Relaxed structures: Nb3Ru4Cu

Films of Nb3Ru4Cu with (100) faces were cut to different thicknesses. Each has the bulk's composition, and bare surfaces. Indices refer to the conventional cell of the ordered crystal (I4/mmm). On the cubic axes of the simpler crystal in which Cu and Nb aren't told apart, (100) is of the type {110}. The in-plane lattice was held at the bulk's, and all atoms relaxed.

The (100) surface of Nb3Ru4Cu (I4/mmm), 4.4 Å film, relaxed in r2SCAN:
16
Lattice="12.2931 0 0 0 4.4233 0 0 0 15.1967" pbc="T T F"
Cu 0 2.212 6.482
Nb 2.934 2.212 6.456
Nb 6.147 2.212 6.492
Nb 9.359 2.212 6.456
Ru 4.485 0 6.595
Ru 7.808 0 6.595
Ru 1.49 0 6.764
Ru 10.804 0 6.764
Ru 4.657 2.212 8.433
Ru 7.636 2.212 8.433
Ru 1.662 2.212 8.602
Ru 10.631 2.212 8.602
Nb 0 0 8.704
Nb 3.213 0 8.741
Cu 6.147 0 8.715
Nb 9.08 0 8.741

The (100) surface of Nb3Ru4Cu (I4/mmm), 4.4 Å film, relaxed in PBEsol:
16
Lattice="12.2299 0 0 0 4.3934 0 0 0 15.1967" pbc="T T F"
Nb 2.914 2.197 6.446
Nb 9.316 2.197 6.446
Cu 0 2.197 6.496
Nb 6.115 2.197 6.491
Ru 4.456 0 6.594
Ru 7.774 0 6.594
Ru 1.494 0 6.783
Ru 10.736 0 6.783
Ru 4.621 2.197 8.414
Ru 7.609 2.197 8.414
Ru 1.659 2.197 8.603
Ru 10.571 2.197 8.603
Nb 0 0 8.705
Cu 6.115 0 8.701
Nb 3.201 0 8.75
Nb 9.029 0 8.75

The (100) surface of Nb3Ru4Cu (I4/mmm), 6.6 Å film, relaxed in r2SCAN:
24
Lattice="12.2931 0 0 0 4.4233 0 0 0 17.3935" pbc="T T F"
Cu 0 2.212 6.44
Nb 2.94 2.212 6.422
Nb 9.354 2.212 6.422
Ru 4.566 0 6.591
Ru 7.727 0 6.591
Nb 6.147 2.212 6.625
Ru 1.492 0 6.657
Ru 10.801 0 6.657
Nb 0 0 8.697
Nb 3.178 0 8.697
Cu 6.147 0 8.697
Nb 9.115 0 8.697
Ru 1.592 2.212 8.697
Ru 4.568 2.212 8.697
Ru 7.725 2.212 8.697
Ru 10.701 2.212 8.697
Ru 1.492 0 10.736
Ru 10.801 0 10.736
Ru 4.566 0 10.802
Ru 7.727 0 10.802
Nb 6.147 2.212 10.769
Cu 0 2.212 10.954
Nb 2.94 2.212 10.971
Nb 9.354 2.212 10.971

The (100) surface of Nb3Ru4Cu (I4/mmm), 6.6 Å film, relaxed in PBEsol:
24
Lattice="12.2299 0 0 0 4.3934 0 0 0 17.3935" pbc="T T F"
Nb 2.923 2.197 6.437
Nb 9.307 2.197 6.437
Cu 0 2.197 6.452
Ru 4.544 0 6.6
Ru 7.686 0 6.6
Nb 6.115 2.197 6.638
Ru 1.491 0 6.666
Ru 10.739 0 6.666
Nb 0 0 8.697
Nb 3.154 0 8.697
Cu 6.115 0 8.697
Nb 9.076 0 8.697
Ru 1.577 2.197 8.697
Ru 4.541 2.197 8.697
Ru 7.689 2.197 8.697
Ru 10.653 2.197 8.697
Ru 1.491 0 10.728
Ru 10.739 0 10.728
Ru 4.544 0 10.794
Ru 7.686 0 10.794
Nb 6.115 2.197 10.756
Cu 0 2.197 10.941
Nb 2.923 2.197 10.957
Nb 9.307 2.197 10.957

The (100) surface of Nb3Ru4Cu (I4/mmm), 8.8 Å film, relaxed in r2SCAN:
32
Lattice="12.2931 0 0 0 4.4233 0 0 0 19.5902" pbc="T T F"
Cu 0 2.212 6.413
Nb 2.902 2.212 6.388
Nb 9.391 2.212 6.388
Ru 4.54 0 6.575
Ru 7.753 0 6.575
Nb 6.147 2.212 6.566
Ru 1.433 0 6.714
Ru 10.86 0 6.714
Nb 3.185 0 8.648
Nb 9.108 0 8.648
Ru 4.576 2.212 8.585
Ru 7.717 2.212 8.585
Cu 6.147 0 8.732
Ru 1.584 2.212 8.662
Ru 10.709 2.212 8.662
Nb 0 0 8.806
Nb 6.147 2.212 10.785
Ru 4.562 0 10.928
Ru 7.731 0 10.928
Cu 0 2.212 10.858
Nb 2.961 2.212 10.943
Nb 9.332 2.212 10.943
Ru 1.571 0 11.005
Ru 10.722 0 11.005
Ru 4.713 2.212 12.877
Ru 7.58 2.212 12.877
Nb 0 0 13.024
Ru 1.607 2.212 13.015
Ru 10.686 2.212 13.015
Nb 3.244 0 13.202
Cu 6.147 0 13.177
Nb 9.049 0 13.202

The (100) surface of Nb3Ru4Cu (I4/mmm), 8.8 Å film, relaxed in PBEsol:
32
Lattice="12.2299 0 0 0 4.3934 0 0 0 19.5902" pbc="T T F"
Cu 0 2.197 6.418
Nb 2.876 2.197 6.406
Nb 9.354 2.197 6.406
Ru 4.516 0 6.591
Ru 7.714 0 6.591
Nb 6.115 2.197 6.565
Ru 1.42 0 6.74
Ru 10.81 0 6.74
Ru 4.554 2.197 8.576
Ru 7.676 2.197 8.576
Nb 3.163 0 8.659
Cu 6.115 0 8.741
Nb 9.067 0 8.659
Ru 1.574 2.197 8.668
Ru 10.656 2.197 8.668
Nb 0 0 8.84
Cu 0 2.197 10.85
Nb 6.115 2.197 10.751
Ru 4.541 0 10.922
Ru 7.689 0 10.922
Nb 2.952 2.197 10.931
Nb 9.278 2.197 10.931
Ru 1.561 0 11.014
Ru 10.669 0 11.014
Ru 4.695 2.197 12.85
Ru 7.535 2.197 12.85
Nb 0 0 13.026
Ru 1.599 2.197 13
Ru 10.631 2.197 13
Nb 3.239 0 13.184
Cu 6.115 0 13.173
Nb 8.991 0 13.184

The (100) surface of Nb3Ru4Cu (I4/mmm), 11.0 Å film, relaxed in r2SCAN:
40
Lattice="12.2931 0 0 0 4.4233 0 0 0 21.787" pbc="T T F"
Cu 0 2.212 6.411
Nb 2.931 2.212 6.374
Nb 9.362 2.212 6.374
Ru 4.551 0 6.566
Ru 7.742 0 6.566
Nb 6.147 2.212 6.607
Ru 1.454 0 6.698
Ru 10.839 0 6.698
Nb 3.197 0 8.617
Nb 9.096 0 8.617
Cu 6.147 0 8.696
Ru 1.583 2.212 8.67
Ru 4.583 2.212 8.663
Ru 7.71 2.212 8.663
Ru 10.71 2.212 8.67
Nb 0 0 8.768
Ru 1.592 0 10.893
Ru 4.591 0 10.893
Ru 7.702 0 10.893
Ru 10.701 0 10.893
Cu 0 2.212 10.893
Nb 2.962 2.212 10.893
Nb 6.147 2.212 10.893
Nb 9.331 2.212 10.893
Nb 0 0 13.019
Cu 6.147 0 13.091
Ru 1.583 2.212 13.117
Ru 4.583 2.212 13.124
Ru 7.71 2.212 13.124
Ru 10.71 2.212 13.117
Nb 3.197 0 13.17
Nb 9.096 0 13.17
Ru 1.454 0 15.089
Ru 10.839 0 15.089
Ru 4.551 0 15.221
Ru 7.742 0 15.221
Nb 6.147 2.212 15.18
Cu 0 2.212 15.376
Nb 2.931 2.212 15.413
Nb 9.362 2.212 15.413

The (100) surface of Nb3Ru4Cu (I4/mmm), 11.0 Å film, relaxed in PBEsol:
40
Lattice="12.2299 0 0 0 4.3934 0 0 0 21.787" pbc="T T F"
Cu 0 2.197 6.428
Nb 2.906 2.197 6.404
Nb 9.324 2.197 6.404
Ru 4.528 0 6.586
Ru 7.702 0 6.586
Nb 6.115 2.197 6.628
Ru 1.444 0 6.726
Ru 10.786 0 6.726
Nb 3.177 0 8.631
Nb 9.052 0 8.631
Cu 6.115 0 8.707
Ru 1.571 2.197 8.686
Ru 4.561 2.197 8.67
Ru 7.669 2.197 8.67
Ru 10.659 2.197 8.686
Nb 0 0 8.796
Ru 1.588 0 10.893
Ru 4.571 0 10.893
Ru 7.659 0 10.893
Ru 10.642 0 10.893
Cu 0 2.197 10.893
Nb 2.962 2.197 10.893
Nb 6.115 2.197 10.893
Nb 9.268 2.197 10.893
Nb 0 0 12.991
Cu 6.115 0 13.08
Ru 1.571 2.197 13.101
Ru 4.561 2.197 13.117
Ru 7.669 2.197 13.117
Ru 10.659 2.197 13.101
Nb 3.177 0 13.156
Nb 9.052 0 13.156
Ru 1.444 0 15.061
Ru 10.786 0 15.061
Ru 4.528 0 15.201
Ru 7.702 0 15.201
Nb 6.115 2.197 15.159
Cu 0 2.197 15.359
Nb 2.906 2.197 15.383
Nb 9.324 2.197 15.383
